Relaxed crystal structures

Ca5InAl5 (P-6m2), relaxed in r2SCAN:
{"group": "P-6m2", "cell": {"a": 5.588, "c": 10.358}, "sites": [["Ca", "1a", 0, 0, 0], ["Ca", "2h", "1/3", "2/3", 0.3272], ["Ca", "2i", "2/3", "1/3", 0.1881], ["In", "1c", "1/3", "2/3", 0], ["Al", "2g", 0, 0, 0.2944], ["Al", "3k", 0.8294, 0.1706, 0.5]]}

InAl3Sb4 (P-43m), relaxed in r2SCAN:
{"group": "P-43m", "cell": {"a": 6.268}, "sites": [["In", "1a", 0, 0, 0], ["Al", "3c", 0, 0.5, 0.5], ["Sb", "4e", 0.2583, 0.2583, 0.2583]]}

InAlAs2 (P-4m2), relaxed in r2SCAN:
{"group": "P-4m2", "cell": {"a": 4.158, "c": 5.894}, "sites": [["In", "1a", 0, 0, 0], ["Al", "1c", 0.5, 0.5, 0.5], ["As", "2g", 0, 0.5, 0.2715]]}

Y2InAl2 (Cmmm), relaxed in r2SCAN:
{"group": "Cmmm", "cell": {"a": 4.522, "b": 14.492, "c": 3.522}, "sites": [["Y", "4i", 0, 0.1216, 0], ["In", "2c", 0.5, 0, 0.5], ["Al", "4j", 0, 0.2974, 0.5]]}

Sr3In3Al2 (Cmcm), relaxed in r2SCAN:
{"group": "Cmcm", "cell": {"a": 4.865, "b": 11.815, "c": 16.413}, "sites": [["Sr", "4c", 0, 0.1296, 0.25], ["Sr", "8f", 0, 0.4131, 0.1085], ["In", "4c", 0, 0.8332, 0.25], ["In", "8f", 0, 0.1221, 0.0345], ["Al", "8f", 0, 0.2892, 0.5994]]}

InAlBi2 (I-42d), relaxed in r2SCAN:
{"group": "I-42d", "cell": {"a": 6.562, "c": 13.087}, "sites": [["In", "4a", 0, 0, 0], ["Al", "4b", 0, 0, 0.5], ["Bi", "8d", 0.2708, 0.25, 0.125]]}

Ba3In3Al2 (Cmcm), relaxed in r2SCAN:
{"group": "Cmcm", "cell": {"a": 5.036, "b": 12.347, "c": 16.937}, "sites": [["Ba", "4c", 0, 0.1208, 0.25], ["Ba", "8f", 0, 0.4135, 0.1067], ["In", "4c", 0, 0.8215, 0.25], ["In", "8f", 0, 0.1284, 0.0331], ["Al", "8f", 0, 0.2889, 0.5979]]}

InAl8 (I4/mmm), relaxed in r2SCAN:
{"group": "I4/mmm", "cell": {"a": 8.7, "c": 4.047}, "sites": [["In", "2a", 0, 0, 0], ["Al", "8h", 0.3268, 0.3268, 0], ["Al", "8i", 0.3395, 0, 0]]}

In6Al7 (R-3m), relaxed in r2SCAN:
{"group": "R-3m", "cell": {"a": 5.594, "c": 30.057}, "sites": [["In", "6c", 0, 0, 0.1658], ["In", "6c", 0, 0, 0.3429], ["In", "6c", 0, 0, 0.4494], ["Al", "3a", 0, 0, 0], ["Al", "18h", 0.1665, 0.8335, 0.744]]}

In3Al (R-3m), relaxed in r2SCAN:
{"group": "R-3m", "cell": {"a": 3.239, "c": 31.652}, "sites": [["In", "3a", 0, 0, 0], ["In", "6c", 0, 0, 0.243], ["Al", "3b", 0, 0, 0.5]]}

InAlBiAs (I212121), relaxed in r2SCAN:
{"group": "I2_12_12_1", "cell": {"a": 6.213, "b": 6.202, "c": 12.46}, "sites": [["In", "4c", 0, 0.25, 0.1326], ["Al", "4c", 0, 0.25, 0.6416], ["As", "4a", 0.7288, 0, 0.25], ["Bi", "4b", 0.25, 0.9697, 0]]}
